Relaxed structures: Im-3m Na(100) on P42/mnm MgSb2O6(100)

5 cells of Na(100) on 2 of MgSb2O6(100), with [012] along [001]; the film is strained by −0.6% and −1.1% in the plane and +1.5% along its normal. The learned potential PET-MAD placed the film on the substrate, for up to three pairs of terminations. DFT then relaxed up to 6 Å on each side of the interface, with the rest of the substrate held and the rest of the film rigid, and the same atoms of each slab alone.

The interface (Mg16Na30O96Sb32), relaxed in r2SCAN+rVV10:
174
Lattice="0 9.2538 0 -9.3006 0 0 0 0 43.2" pbc="T T F"
O -6.383 2.961 6.93
O -1.733 2.961 6.93
O -6.38 6.292 6.931
O -1.729 6.292 6.931
O -6.156 0 7.06
O -1.505 0 7.06
Mg -6.933 4.627 7.904
Mg -2.282 4.627 7.904
Sb -6.891 1.557 8.038
Sb -2.241 1.557 8.038
Sb -6.89 7.695 8.038
Sb -2.24 7.695 8.038
O -7.99 0 8.764
O -3.34 0 8.764
O -8.031 3.017 8.876
O -3.381 3.017 8.876
O -8.033 6.237 8.874
O -3.382 6.237 8.874
O -5.622 1.556 9.515
O -0.971 1.556 9.515
O -5.605 4.627 9.481
O -0.955 4.627 9.481
O -5.623 7.698 9.516
O -0.973 7.698 9.516
Mg -9.277 0 10.393
Mg -4.627 0 10.393
Sb -4.665 3.082 10.366
Sb -0.014 3.082 10.366
Sb -4.665 6.173 10.365
Sb -0.015 6.173 10.365
O -8.414 4.628 11.243
O -3.764 4.628 11.243
O -8.358 1.589 11.276
O -3.708 1.589 11.276
O -8.358 7.665 11.276
O -3.708 7.665 11.276
O -6.079 0.001 11.831
O -1.429 0.001 11.831
O -6.045 3.043 11.793
O -1.395 3.043 11.793
O -6.044 6.211 11.795
O -1.394 6.211 11.795
Sb -6.975 1.55 12.709
Sb -2.325 1.55 12.709
Mg -6.975 4.627 12.709
Mg -2.325 4.627 12.709
Sb -6.975 7.703 12.709
Sb -2.325 7.703 12.709
O -7.864 0 13.598
O -3.213 0 13.598
O -7.896 3.041 13.63
O -3.246 3.041 13.63
O -7.896 6.212 13.63
O -3.246 6.212 13.63
O -5.571 1.585 14.114
O -0.921 1.585 14.114
O -5.539 4.627 14.146
O -0.888 4.627 14.146
O -5.571 7.668 14.114
O -0.921 7.668 14.114
Mg -4.65 0 15.034
Mg 0 0 15.034
Sb -4.65 3.076 15.034
Sb 0 3.076 15.034
Sb -4.65 6.177 15.034
Sb 0 6.177 15.034
O -8.412 4.627 15.923
O -3.762 4.627 15.923
O -8.38 1.585 15.955
O -3.729 1.585 15.955
O -8.38 7.668 15.955
O -3.729 7.668 15.955
O -6.055 3.041 16.439
O -1.404 3.041 16.439
O -6.055 6.212 16.439
O -1.404 6.212 16.439
O -6.087 0 16.471
O -1.437 0 16.471
Sb -6.975 1.55 17.36
Sb -2.325 1.55 17.36
Mg -6.975 4.627 17.36
Mg -2.325 4.627 17.36
Sb -6.975 7.703 17.36
Sb -2.325 7.703 17.36
O -7.864 0 18.248
O -3.213 0 18.248
O -7.896 3.041 18.28
O -3.246 3.041 18.28
O -7.896 6.212 18.28
O -3.246 6.212 18.28
O -5.571 1.585 18.764
O -0.921 1.585 18.764
O -5.539 4.627 18.796
O -0.888 4.627 18.796
O -5.571 7.668 18.764
O -0.921 7.668 18.764
Mg -4.65 0 19.685
Mg 0 0 19.685
Sb -4.65 3.076 19.685
Sb 0 3.076 19.685
Sb -4.65 6.177 19.685
Sb 0 6.177 19.685
O -8.38 1.597 20.64
O -3.772 1.59 20.627
O -8.405 4.631 20.588
O -3.774 4.627 20.591
O -3.737 7.662 20.611
O -8.419 7.658 20.655
O -6.058 3.043 21.038
O -1.462 0.04 21.084
O -1.434 3.059 21.099
O -6.07 6.246 21.102
O -1.409 6.181 21.11
O -6.119 9.185 21.064
Sb -6.87 1.52 21.944
Sb -2.357 1.583 22
Mg -6.875 4.644 22.027
Sb -7.012 7.689 22.038
Sb -2.304 7.702 21.968
Mg -2.459 4.596 22.171
O -7.855 0.037 22.89
O -3.159 0.002 22.869
O -7.736 3.033 22.922
O -3.216 6.309 23.046
O -7.899 6.248 23.112
O -3.271 2.877 23.166
O -5.274 4.64 23.236
O -5.625 1.426 23.427
O -0.845 4.515 23.433
O -0.944 7.814 23.37
O -0.979 1.613 23.483
O -5.677 7.79 23.516
Mg -9.286 0.055 24.176
Sb -9.113 3.097 24.22
Mg -4.414 9.214 24.262
Sb -4.75 6.237 24.394
Sb -0.133 6.295 24.452
Sb -4.854 3.079 24.639
Na -6.824 0.221 25.138
Na -2.283 1.894 25.404
O -8.697 1.629 25.457
O -8.487 4.408 25.532
O -3.778 7.737 25.482
O -8.635 8.008 25.555
O -4.364 1.264 25.714
O -3.298 3.907 25.808
Na -1.741 7.856 26.262
Na -7.247 3.025 26.753
Na -7.472 6.372 26.827
Na -1.227 4.365 26.899
Na -3.868 5.77 27.051
Na -4.36 8.913 27.32
Na -8.862 0.32 27.412
Na -4.203 2.691 27.57
Na -1.022 7.036 29.804
Na -2.316 1.452 29.951
Na -8.264 3.487 29.989
Na -6.49 9.028 30.009
Na -4.775 5.36 30.129
Na -9.228 0.66 32.024
Na -5.508 2.511 32.024
Na -1.788 4.361 32.024
Na -7.368 6.212 32.024
Na -3.648 8.063 32.024
Na -2.726 1.575 34.133
Na -8.307 3.425 34.133
Na -4.587 5.276 34.133
Na -0.866 7.127 34.133
Na -6.447 8.978 34.133
Na -9.236 0.652 36.273
Na -5.516 2.503 36.273
Na -1.795 4.353 36.273
Na -7.376 6.204 36.273
Na -3.655 8.055 36.273

The strained slab of Im-3m Na(100) alone (Na30), relaxed in r2SCAN+rVV10:
30
Lattice="0 9.2538 0 -9.3006 0 0 0 0 24" pbc="T T F"
Na -2.717 1.656 6.688
Na -8.312 3.515 6.681
Na -4.586 5.353 6.68
Na -0.883 7.21 6.685
Na -6.438 9.063 6.676
Na -9.236 0.733 8.872
Na -5.522 2.583 8.866
Na -1.801 4.438 8.868
Na -7.38 6.295 8.86
Na -3.665 8.134 8.878
Na -2.726 1.661 10.96
Na -8.312 3.517 10.964
Na -4.594 5.353 10.967
Na -0.869 7.209 10.967
Na -6.45 9.064 10.969
Na -9.24 0.738 13.075
Na -5.519 2.589 13.075
Na -1.799 4.44 13.075
Na -7.38 6.291 13.075
Na -3.659 8.141 13.075
Na -2.738 1.653 15.184
Na -8.318 3.504 15.184
Na -4.598 5.355 15.184
Na -0.878 7.205 15.184
Na -6.458 9.056 15.184
Na -9.247 0.73 17.324
Na -5.527 2.581 17.324
Na -1.807 4.432 17.324
Na -7.387 6.283 17.324
Na -3.667 8.133 17.324
